Relaxed surfaces of ScCo3P2 (C2/m)

Miller indices refer to the conventional cell with roughly a = 14.6 Å, b = 3.6 Å, c = 8.9 Å, beta = 107.5°. A slab's termination, or an adsorbate's site, needn't be the most stable one. Unless it was free, the lattice is the bulk crystal's, which may come from another functional.

A (11-3) slab (36 Co, 24 P and 12 Sc atoms, net moment 8.6 μB), relaxed in r2SCAN:
72
Lattice="7.4589 0 0 2.3746 12.8563 0 0 0 22.8994" pbc="T T F"
P 2.031 8.895 7.333
P 5.234 4.889 7.64
P 1.594 3.843 7.664
Co 2.147 1.741 7.82
Co 7.417 5.311 7.998
Sc 2.818 6.259 7.977
Co 7.84 10.275 7.962
Co 2.656 10.955 8.019
Co 8.214 12.806 8.032
Co 7.846 7.716 8.127
Sc 6.7 2.629 8.186
Co 5.563 6.923 8.217
Co 4 8.875 8.165
P 0.647 0.264 8.348
Sc 5.393 11.705 8.303
P 4.224 1.4 8.458
Co 3.649 3.616 8.507
P 6.148 9.125 8.511
P 8.584 11.488 9.678
P 8.227 6.381 9.839
Co 1.348 4.202 9.875
P 4.276 7.477 9.92
Sc 1.935 8.922 10.1
Co 4.565 0.032 10.224
Co 6.886 0.789 10.215
Co 5.013 2.541 10.312
Sc 5.822 5.174 10.324
Co 6.56 7.876 10.312
Co 3.224 11.613 10.284
Co 4.699 9.581 10.402
Co 6.967 10.334 10.384
Sc 2.134 1.447 10.458
P 7.315 2.875 10.817
P 3.35 3.993 10.79
Co 2.749 6.21 10.823
P 5.294 11.758 10.956
P 5.42 1.216 11.944
Co 7.965 6.763 12.076
P 7.363 8.981 12.11
P 3.399 10.098 12.082
Sc 8.579 11.527 12.442
Co 3.746 2.639 12.515
Co 6.014 3.392 12.497
Co 7.489 1.361 12.615
Co 4.153 5.098 12.587
Sc 4.892 7.799 12.575
Co 5.7 10.433 12.587
Co 3.774 0.085 12.675
Co 3.827 12.184 12.685
Sc 1.319 4.052 12.799
P 6.437 5.496 12.979
Co 1.906 8.772 13.024
P 2.487 6.592 13.061
P 2.13 1.486 13.222
P 4.565 3.848 14.389
Co 7.064 9.357 14.393
P 6.489 11.573 14.441
Sc 5.321 1.269 14.596
P 2.607 12.709 14.552
Co 6.713 4.098 14.734
Co 5.15 6.05 14.682
Sc 4.013 10.345 14.713
Co 2.867 5.258 14.773
Co 2.5 0.167 14.868
Co 0.598 2.019 14.881
Co 2.873 2.699 14.937
Sc 7.895 6.714 14.923
Co 3.297 7.662 14.901
Co 8.566 11.232 15.079
P 9.12 9.13 15.236
P 5.48 8.085 15.259
P 1.224 4.078 15.567

A (11-3) slab with CO2H added as an adsorbate (1 C, 36 Co, 1 H, 2 O, 24 P and 12 Sc atoms, net moment 8.5 μB), relaxed in r2SCAN with the first 36 atoms held:
76
Lattice="7.4589 0 0 2.3746 12.8563 0 0 0 22.8994" pbc="T T F"
P 2.031 8.895 6.083
P 1.594 3.843 6.414
P 5.234 4.889 6.39
Co 2.147 1.741 6.57
Co 7.417 5.311 6.748
Sc 2.818 6.259 6.727
Co 7.84 10.275 6.712
Co 2.656 10.955 6.769
Co 8.214 12.806 6.782
Sc 6.7 2.629 6.936
Co 7.846 7.716 6.877
Co 4 8.875 6.915
Co 5.563 6.923 6.967
P 0.647 0.264 7.098
Sc 5.393 11.705 7.053
P 4.224 1.4 7.208
Co 3.649 3.616 7.257
P 6.148 9.125 7.261
P 8.584 11.488 8.428
Co 1.348 4.202 8.625
P 8.227 6.381 8.589
P 4.276 7.477 8.67
Sc 1.935 8.922 8.85
Co 4.565 0.032 8.974
Co 6.886 0.789 8.965
Co 3.224 11.613 9.034
Co 5.013 2.541 9.062
Sc 5.822 5.174 9.074
Co 6.56 7.876 9.062
Co 6.967 10.334 9.134
Sc 2.134 1.447 9.208
Co 4.699 9.581 9.152
P 3.35 3.993 9.54
P 7.315 2.875 9.567
Co 2.749 6.21 9.573
P 5.294 11.758 9.706
P 5.416 1.219 10.706
Co 7.959 6.765 10.826
P 3.396 10.092 10.834
P 7.359 8.981 10.86
Co 6.018 3.388 11.249
Sc 8.576 11.537 11.174
Co 3.744 2.641 11.29
Co 4.152 5.097 11.334
Sc 4.889 7.796 11.324
Co 5.691 10.43 11.334
Co 3.771 0.09 11.427
Co 7.492 1.354 11.351
Sc 1.311 4.07 11.527
Co 3.838 12.176 11.453
P 6.427 5.502 11.723
P 2.48 6.595 11.809
Co 1.897 8.785 11.788
P 2.13 1.484 11.967
P 4.553 3.851 13.132
Co 7.055 9.339 13.139
P 6.474 11.548 13.163
P 2.593 12.708 13.272
Co 5.142 6.042 13.433
Sc 5.318 1.255 13.466
Co 6.711 4.104 13.468
Co 2.85 5.223 13.505
Sc 4.004 10.327 13.464
Co 2.494 0.187 13.65
Co 0.574 2.032 13.577
Sc 7.881 6.706 13.681
Co 3.288 7.641 13.654
Co 2.893 2.671 13.795
Co 8.57 11.197 13.786
P 5.47 8.075 14.011
P 9.111 9.099 14.006
P 1.208 4.079 14.312
C 3.473 1.377 15.149
O 4.708 1.234 15.431
H 1.757 1.34 15.946
O 2.66 1.095 16.201

A (11-3) slab with CO2H added as an adsorbate (1 C, 36 Co, 1 H, 2 O, 24 P and 12 Sc atoms, net moment 8.1 μB), relaxed in r2SCAN with the first 36 atoms held:
76
Lattice="7.4589 0 0 2.3746 12.8563 0 0 0 22.8994" pbc="T T F"
P 2.031 8.895 6.083
P 1.594 3.843 6.414
P 5.234 4.889 6.39
Co 2.147 1.741 6.57
Co 7.417 5.311 6.748
Sc 2.818 6.259 6.727
Co 7.84 10.275 6.712
Co 2.656 10.955 6.769
Co 8.214 12.806 6.782
Sc 6.7 2.629 6.936
Co 7.846 7.716 6.877
Co 4 8.875 6.915
Co 5.563 6.923 6.967
P 0.647 0.264 7.098
Sc 5.393 11.705 7.053
P 4.224 1.4 7.208
Co 3.649 3.616 7.257
P 6.148 9.125 7.261
P 8.584 11.488 8.428
Co 1.348 4.202 8.625
P 8.227 6.381 8.589
P 4.276 7.477 8.67
Sc 1.935 8.922 8.85
Co 4.565 0.032 8.974
Co 6.886 0.789 8.965
Co 3.224 11.613 9.034
Co 5.013 2.541 9.062
Sc 5.822 5.174 9.074
Co 6.56 7.876 9.062
Co 6.967 10.334 9.134
Sc 2.134 1.447 9.208
Co 4.699 9.581 9.152
P 3.35 3.993 9.54
P 7.315 2.875 9.567
Co 2.749 6.21 9.573
P 5.294 11.758 9.706
P 5.416 1.217 10.698
Co 7.961 6.76 10.824
P 3.401 10.088 10.836
P 7.362 8.978 10.858
Co 6.019 3.384 11.249
Sc 8.591 11.536 11.165
Co 3.741 2.639 11.293
Co 4.156 5.094 11.336
Sc 4.894 7.793 11.327
Co 5.694 10.425 11.33
Co 3.776 0.089 11.433
Co 7.49 1.357 11.352
Sc 1.315 4.064 11.53
Co 3.847 12.17 11.465
P 6.429 5.498 11.723
P 2.484 6.592 11.808
Co 1.9 8.776 11.78
P 2.124 1.478 11.97
P 4.563 3.849 13.144
Co 7.057 9.343 13.141
P 6.506 11.547 13.136
P 2.591 12.699 13.263
Sc 5.358 1.277 13.396
Co 5.147 6.041 13.435
Co 6.715 4.104 13.47
Co 2.854 5.221 13.505
Sc 4.012 10.332 13.476
Co 2.502 0.14 13.636
Co 0.592 2.022 13.572
Sc 7.887 6.705 13.675
Co 3.288 7.643 13.652
Co 2.916 2.651 13.795
Co 8.569 11.217 13.775
P 5.473 8.074 14.015
P 9.113 9.117 13.993
P 1.214 4.065 14.304
C 3.376 1.332 15.09
O 4.756 1.313 15.524
O 2.654 0.487 15.666
H 4.861 0.572 16.145

A (11-3) slab with CO2H added as an adsorbate (1 C, 36 Co, 1 H, 2 O, 24 P and 12 Sc atoms, net moment 6.5 μB), relaxed in r2SCAN with the first 36 atoms held:
76
Lattice="7.4589 0 0 2.3746 12.8563 0 0 0 22.8994" pbc="T T F"
P 2.031 8.895 6.083
P 1.594 3.843 6.414
P 5.234 4.889 6.39
Co 2.147 1.741 6.57
Co 7.417 5.311 6.748
Sc 2.818 6.259 6.727
Co 7.84 10.275 6.712
Co 2.656 10.955 6.769
Co 8.214 12.806 6.782
Sc 6.7 2.629 6.936
Co 7.846 7.716 6.877
Co 4 8.875 6.915
Co 5.563 6.923 6.967
P 0.647 0.264 7.098
Sc 5.393 11.705 7.053
P 4.224 1.4 7.208
Co 3.649 3.616 7.257
P 6.148 9.125 7.261
P 8.584 11.488 8.428
Co 1.348 4.202 8.625
P 8.227 6.381 8.589
P 4.276 7.477 8.67
Sc 1.935 8.922 8.85
Co 4.565 0.032 8.974
Co 6.886 0.789 8.965
Co 3.224 11.613 9.034
Co 5.013 2.541 9.062
Sc 5.822 5.174 9.074
Co 6.56 7.876 9.062
Co 6.967 10.334 9.134
Sc 2.134 1.447 9.208
Co 4.699 9.581 9.152
P 3.35 3.993 9.54
P 7.315 2.875 9.567
Co 2.749 6.21 9.573
P 5.294 11.758 9.706
P 5.421 1.228 10.712
Co 7.965 6.784 10.83
P 3.401 10.097 10.837
P 7.36 8.986 10.859
Sc 8.6 11.563 11.128
Co 6.016 3.399 11.237
Co 3.743 2.634 11.263
Co 4.154 5.1 11.332
Sc 4.888 7.793 11.322
Co 5.695 10.415 11.327
Co 3.786 0.085 11.43
Co 7.492 1.371 11.368
Sc 1.328 4.056 11.541
Co 3.846 12.174 11.466
P 6.437 5.506 11.722
P 2.476 6.613 11.804
Co 1.871 8.846 11.837
P 2.137 1.462 11.991
P 4.555 3.849 13.12
P 6.505 11.519 13.105
Co 7.046 9.314 13.159
P 2.617 12.687 13.273
Co 5.148 6.035 13.43
Sc 5.302 1.247 13.49
Co 6.709 4.078 13.462
Co 2.851 5.259 13.507
Sc 4.001 10.318 13.487
Co 2.529 0.1 13.64
Co 0.587 1.995 13.607
Co 2.834 2.735 13.629
Sc 7.887 6.678 13.693
Co 3.297 7.643 13.651
Co 8.594 11.15 13.765
P 5.469 8.06 14.021
P 9.106 9.059 14.079
P 1.208 4.076 14.311
O 4.873 0.943 15.497
O 2.775 0.145 15.56
C 3.845 0.515 16.097
H 3.888 0.461 17.192
